Relaxed structures: Fddd RuGa2(001) on F-43m ZnSe(111)A

3 cells of RuGa2(001) on 4 of ZnSe(111)A, with [310] along [10-1]; the film is strained by −2.1% and −2.2% in the plane and +1.8% along its normal. The learned potential PET-MAD placed the film on the substrate, for up to three pairs of terminations. DFT then relaxed up to 6 Å on each side of the interface, with the rest of the substrate held and the rest of the film rigid, and the same atoms of each slab alone.

The interface (66 Ga, 33 Ru, 28 Se and 28 Zn atoms), relaxed in r2SCAN+rVV10:
155
Lattice="7.9828 0 0 -3.9914 6.9133 0 0 0 60.48" pbc="T T F"
Se 3.997 2.266 7.281
Se -1.95 5.787 7.287
Se 1.966 5.786 7.283
Zn 4 0.006 8.261
Zn 2.423 3.704 8.309
Zn 5.571 3.703 8.31
Zn 3.998 6.431 8.309
Se 0.004 0.018 10.683
Se 3.994 0.002 10.71
Se 1.983 3.449 10.683
Se -1.98 3.45 10.687
Zn 2.017 1.144 11.507
Zn 5.972 1.144 11.506
Zn 0.002 4.631 11.506
Zn 3.991 4.611 11.515
Se 1.996 1.152 13.952
Se 5.987 1.152 13.952
Se 0 4.609 13.952
Se 3.991 4.609 13.952
Zn 0 2.304 14.767
Zn 3.991 2.304 14.767
Zn -1.996 5.761 14.767
Zn 1.996 5.761 14.767
Se 0 2.304 17.211
Se 3.991 2.304 17.211
Se -1.996 5.761 17.211
Se 1.996 5.761 17.211
Zn 0 0 18.026
Zn 3.991 0 18.026
Zn -1.996 3.457 18.026
Zn 1.996 3.457 18.026
Se 0 0 20.47
Se 3.991 0 20.47
Se -1.996 3.457 20.47
Se 1.996 3.457 20.47
Zn 1.996 1.152 21.285
Zn 5.987 1.152 21.285
Zn 0 4.609 21.285
Zn 3.991 4.609 21.285
Se 1.996 1.152 23.729
Se 5.987 1.152 23.729
Se 0 4.609 23.729
Se 3.991 4.609 23.729
Zn 2.003 5.76 24.4
Zn -0.017 2.304 24.542
Zn 3.997 2.285 24.614
Zn -1.974 5.758 24.644
Se 1.822 5.998 26.763
Se -0.13 2.324 26.986
Se 3.929 2.275 27.116
Zn 1.961 3.606 27.158
Se -1.966 5.64 27.151
Zn 3.98 6.829 27.175
Zn 5.833 3.302 28.483
Zn 2.798 0.609 28.655
Se 1 4.705 29.253
Ga -0.379 0.703 30.89
Ga 4.921 0.816 30.942
Ga -3.108 5.412 30.892
Ga 0.896 2.937 31.002
Ga 3.62 3.021 30.953
Ru -1.745 3.08 31.043
Ru 2.319 0.77 31.117
Ga -0.546 5.389 31.061
Ru 2.325 5.39 31.146
Ga -1 1.915 33.225
Ru 0.3 4.228 33.225
Ga -2.364 4.258 33.223
Ga 1.641 1.944 33.278
Ru 4.316 1.935 33.284
Ga 3.011 4.229 33.264
Ru -3.668 6.551 33.277
Ga -1.007 6.563 33.298
Ga 1.64 6.566 33.257
Ru 0.319 1.937 35.469
Ga 2.989 1.943 35.471
Ga 5.65 1.926 35.458
Ga -1.012 4.243 35.45
Ga 1.635 4.223 35.454
Ru 4.311 4.236 35.47
Ga -2.357 6.53 35.475
Ru 0.32 6.536 35.467
Ga 2.982 6.545 35.461
Ga 0.992 0.791 37.662
Ga 3.637 0.766 37.663
Ru 6.306 0.78 37.661
Ga -0.354 3.071 37.663
Ru 2.314 3.084 37.661
Ga 4.983 3.095 37.662
Ru -1.677 5.388 37.661
Ga 0.992 5.399 37.662
Ga 3.637 5.375 37.663
Ga -0.355 0.767 39.865
Ru 2.314 0.778 39.868
Ga 4.984 0.79 39.867
Ru -1.677 3.083 39.868
Ga 0.992 3.094 39.867
Ga 3.636 3.072 39.865
Ga -2.999 5.399 39.867
Ga -0.355 5.376 39.865
Ru 2.314 5.387 39.868
Ga -1.004 1.943 42.072
Ga 1.641 1.919 42.073
Ru 4.31 1.932 42.071
Ga -2.35 4.223 42.073
Ru 0.319 4.236 42.071
Ga 2.988 4.247 42.072
Ru -3.673 6.541 42.071
Ga 1.641 6.528 42.073
Ga -1.004 6.552 42.072
Ru 0.319 1.93 44.278
Ga 2.988 1.942 44.277
Ga 5.632 1.92 44.275
Ga -1.004 4.247 44.277
Ga 1.641 4.224 44.275
Ru 4.31 4.235 44.278
Ga -2.351 6.529 44.275
Ru 0.319 6.539 44.278
Ga 2.988 6.551 44.277
Ga 0.992 0.791 46.482
Ga 3.637 0.766 46.483
Ru 6.306 0.78 46.481
Ga -0.354 3.071 46.483
Ru 2.314 3.084 46.481
Ga 4.983 3.095 46.482
Ru -1.677 5.388 46.481
Ga 0.992 5.399 46.482
Ga 3.637 5.375 46.483
Ru 2.315 0.779 48.645
Ru -1.677 3.083 48.645
Ru 2.315 5.387 48.645
Ga -0.358 0.776 48.682
Ga 4.987 0.785 48.683
Ga 0.996 3.089 48.683
Ga 3.634 3.08 48.682
Ga -2.996 5.394 48.683
Ga -0.358 5.385 48.682
Ru 4.308 1.929 50.816
Ru 0.316 4.234 50.816
Ru -3.675 6.538 50.816
Ga -1.032 1.944 50.904
Ga 1.662 1.917 50.904
Ga -2.329 4.221 50.904
Ga 2.96 4.249 50.904
Ga 1.662 6.526 50.904
Ga -1.032 6.553 50.904
Ru 0.317 1.929 52.977
Ru 4.308 4.234 52.977
Ru 0.317 6.538 52.977
Ga 3.011 1.927 53.225
Ga 5.604 1.929 53.231
Ga -0.981 4.232 53.225
Ga 1.612 4.233 53.231
Ga -2.379 6.538 53.231
Ga 3.011 6.536 53.225

The strained slab of Fddd RuGa2(001) alone (66 Ga and 33 Ru atoms), relaxed in r2SCAN+rVV10:
99
Lattice="7.9828 0 0 -3.9914 6.9133 0 0 0 35.84" pbc="T T F"
Ga -0.357 0.731 6.792
Ga 4.944 0.804 6.792
Ga 3.634 3.035 6.792
Ga 0.952 3.108 6.792
Ga -0.357 5.34 6.792
Ga -3.039 5.413 6.792
Ru 2.293 0.767 6.989
Ru -1.698 3.072 6.989
Ru 2.293 5.376 6.989
Ga -1.017 1.905 9.098
Ga 1.612 1.934 9.098
Ru 4.289 1.92 9.125
Ga -2.379 4.239 9.098
Ru 0.298 4.224 9.125
Ga 2.975 4.21 9.098
Ru -3.694 6.529 9.125
Ga -1.017 6.514 9.098
Ga 1.612 6.543 9.098
Ru 0.298 1.92 11.317
Ga 2.963 1.93 11.309
Ga 5.615 1.91 11.309
Ga -1.028 4.235 11.309
Ga 1.624 4.214 11.309
Ru 4.289 4.225 11.317
Ga -2.367 6.519 11.309
Ru 0.298 6.529 11.317
Ga 2.963 6.539 11.309
Ga 0.971 0.779 13.509
Ga 3.616 0.755 13.51
Ru 6.285 0.768 13.508
Ga -0.375 3.06 13.51
Ru 2.293 3.073 13.508
Ga 4.963 3.084 13.509
Ru -1.698 5.377 13.508
Ga 0.971 5.388 13.509
Ga 3.616 5.364 13.51
Ga -0.376 0.756 15.712
Ru 2.294 0.767 15.715
Ga 4.963 0.779 15.714
Ru -1.698 3.071 15.715
Ga 0.971 3.083 15.714
Ga 3.616 3.061 15.712
Ga -3.02 5.388 15.714
Ga -0.376 5.365 15.712
Ru 2.294 5.376 15.715
Ga -1.025 1.932 17.919
Ga 1.621 1.908 17.92
Ru 4.289 1.921 17.918
Ga -2.371 4.212 17.92
Ru 0.298 4.225 17.918
Ga 2.967 4.236 17.919
Ru -3.694 6.53 17.918
Ga -1.025 6.541 17.919
Ga 1.621 6.516 17.92
Ru 0.298 1.919 20.125
Ga 2.967 1.931 20.124
Ga 5.611 1.908 20.122
Ga -1.025 4.235 20.124
Ga 1.62 4.213 20.122
Ru 4.289 4.224 20.125
Ga -2.371 6.517 20.122
Ru 0.298 6.528 20.125
Ga 2.967 6.54 20.124
Ga 0.971 0.779 22.329
Ga 3.616 0.755 22.33
Ru 6.285 0.768 22.328
Ga -0.375 3.06 22.33
Ru 2.293 3.073 22.328
Ga 4.963 3.084 22.329
Ru -1.698 5.377 22.328
Ga 0.971 5.388 22.329
Ga 3.616 5.364 22.33
Ga -0.378 0.765 24.529
Ru 2.294 0.767 24.492
Ga 4.966 0.774 24.53
Ru -1.698 3.072 24.492
Ga 0.975 3.078 24.53
Ga 3.613 3.069 24.529
Ga -3.017 5.383 24.53
Ga -0.378 5.373 24.529
Ru 2.294 5.376 24.492
Ru 4.287 1.918 26.663
Ru 0.295 4.223 26.663
Ru -3.696 6.527 26.663
Ga -1.052 1.933 26.751
Ga 1.641 1.906 26.751
Ga -2.35 4.21 26.751
Ga 2.939 4.238 26.751
Ga -1.052 6.542 26.751
Ga 1.641 6.514 26.751
Ru 0.296 1.918 28.824
Ru 4.287 4.223 28.824
Ru 0.296 6.527 28.824
Ga 2.99 1.916 29.072
Ga 5.583 1.918 29.078
Ga -1.001 4.221 29.072
Ga 1.592 4.222 29.078
Ga -2.4 6.527 29.078
Ga 2.99 6.525 29.072

The interface (66 Ga, 33 Ru, 28 Se and 28 Zn atoms), relaxed in r2SCAN+rVV10:
155
Lattice="7.9828 0 0 -3.9914 6.9133 0 0 0 60.48" pbc="T T F"
Zn 5.972 1.14 7.523
Se -1.987 5.759 8.189
Se -0.062 2.266 8.287
Se 4.044 2.282 8.316
Se 2.007 5.814 8.321
Zn 1.977 3.442 9.053
Zn -1.993 3.614 9.237
Zn -3.844 6.835 9.239
Zn -0.131 6.833 9.242
Se 1.993 3.455 11.532
Se -1.996 3.461 11.662
Se -3.987 6.91 11.664
Se -0.004 6.912 11.668
Zn 1.996 1.152 12.436
Zn 5.987 1.152 12.436
Zn 0 4.609 12.436
Zn 3.991 4.609 12.436
Se 1.996 1.152 14.881
Se 5.987 1.152 14.881
Se 0 4.609 14.881
Se 3.991 4.609 14.881
Zn 0 2.304 15.695
Zn 3.991 2.304 15.695
Zn -1.996 5.761 15.695
Zn 1.996 5.761 15.695
Se 0 2.304 18.14
Se 3.991 2.304 18.14
Se -1.996 5.761 18.14
Se 1.996 5.761 18.14
Zn 0 0 18.954
Zn 3.991 0 18.954
Zn -1.996 3.457 18.954
Zn 1.996 3.457 18.954
Se 0 0 21.399
Se 3.991 0 21.399
Se -1.996 3.457 21.399
Se 1.996 3.457 21.399
Zn 1.996 1.152 22.213
Zn 5.987 1.152 22.213
Zn 0 4.609 22.213
Zn 3.991 4.609 22.213
Se 6.039 1.165 24.642
Se 3.968 4.625 24.608
Se 1.949 1.099 24.679
Se -0.078 4.597 24.697
Zn 3.984 2.294 25.242
Zn 1.944 5.747 25.392
Zn 0.041 2.319 25.587
Zn -2.074 5.724 25.602
Se 3.957 2.311 27.629
Se 2.169 5.877 27.746
Se -0.028 2.256 28.207
Se -2.151 5.933 28.151
Zn 2.004 3.591 28.417
Zn 5.88 3.565 28.417
Zn 0.153 6.899 28.586
Ga 3.741 2.814 30.7
Ga 2.482 5.087 30.704
Ga -0.27 0.476 30.777
Ga 2.49 0.494 30.785
Ru 1.089 2.785 30.801
Ru -2.847 5.115 30.81
Ga -0.189 5.134 30.826
Ga 6.386 2.728 30.863
Ru 5.08 0.473 30.971
Ga 1.772 1.636 33.022
Ga 4.418 1.654 33.047
Ga 0.425 3.91 33.033
Ru 3.099 3.936 33.01
Ga -2.213 3.973 33.038
Ga -3.559 6.243 33.026
Ga 1.788 6.22 33.044
Ru -0.882 1.636 33.059
Ru -0.905 6.242 33.062
Ga 0.439 1.627 35.242
Ru 3.098 1.635 35.241
Ga 5.767 1.642 35.241
Ru -0.893 3.939 35.244
Ga 1.778 3.949 35.231
Ga 4.417 3.922 35.232
Ga -2.224 6.249 35.244
Ga 0.43 6.232 35.241
Ru 3.097 6.236 35.239
Ru 1.101 0.48 37.435
Ga 3.771 0.491 37.436
Ga 6.416 0.467 37.436
Ga -0.221 2.796 37.436
Ga 2.424 2.772 37.436
Ru 5.093 2.785 37.435
Ga -1.567 5.076 37.436
Ru 1.101 5.089 37.435
Ga 3.771 5.1 37.436
Ga -0.221 0.49 39.641
Ga 2.424 0.468 39.639
Ru 5.093 0.479 39.641
Ga -1.568 2.772 39.639
Ru 1.102 2.783 39.641
Ga 3.771 2.795 39.641
Ru -2.89 5.088 39.641
Ga -0.221 5.099 39.641
Ga 2.424 5.077 39.639
Ru -0.894 1.633 41.845
Ga 1.775 1.643 41.846
Ga 4.42 1.619 41.846
Ga -2.217 3.948 41.846
Ga 0.429 3.924 41.846
Ru 3.097 3.937 41.845
Ga -3.563 6.228 41.846
Ru -0.894 6.241 41.845
Ga 1.775 6.252 41.846
Ga 0.428 1.62 44.049
Ga 4.419 3.925 44.049
Ga 0.428 6.229 44.049
Ru 3.097 1.631 44.051
Ga 5.766 1.643 44.051
Ru -0.894 3.935 44.051
Ga 1.775 3.947 44.051
Ru 3.097 6.24 44.051
Ga -2.216 6.252 44.051
Ru 1.101 0.48 46.255
Ga 3.771 0.491 46.255
Ga 6.416 0.467 46.257
Ga -0.221 2.796 46.255
Ga 2.424 2.772 46.257
Ru 5.093 2.785 46.255
Ga -1.567 5.076 46.257
Ru 1.101 5.089 46.255
Ga 3.771 5.1 46.255
Ru 5.093 0.479 48.419
Ru 1.102 2.784 48.419
Ru -2.89 5.088 48.419
Ga -0.217 0.485 48.457
Ga 2.421 0.476 48.456
Ga -1.571 2.781 48.456
Ga 3.774 2.79 48.457
Ga -0.217 5.094 48.457
Ga 2.421 5.085 48.456
Ru -0.897 1.63 50.59
Ru 3.095 3.934 50.59
Ru -0.897 6.239 50.59
Ga 1.747 1.645 50.678
Ga 4.441 1.617 50.678
Ga -2.244 3.949 50.678
Ga 0.449 3.922 50.678
Ga -3.542 6.226 50.678
Ga 1.747 6.254 50.678
Ru 3.095 1.63 52.751
Ru -0.896 3.934 52.751
Ru 3.095 6.239 52.751
Ga 0.399 1.63 53.005
Ga 5.789 1.628 52.998
Ga 1.798 3.933 52.998
Ga 4.391 3.934 53.005
Ga -2.193 6.237 52.998
Ga 0.399 6.239 53.005
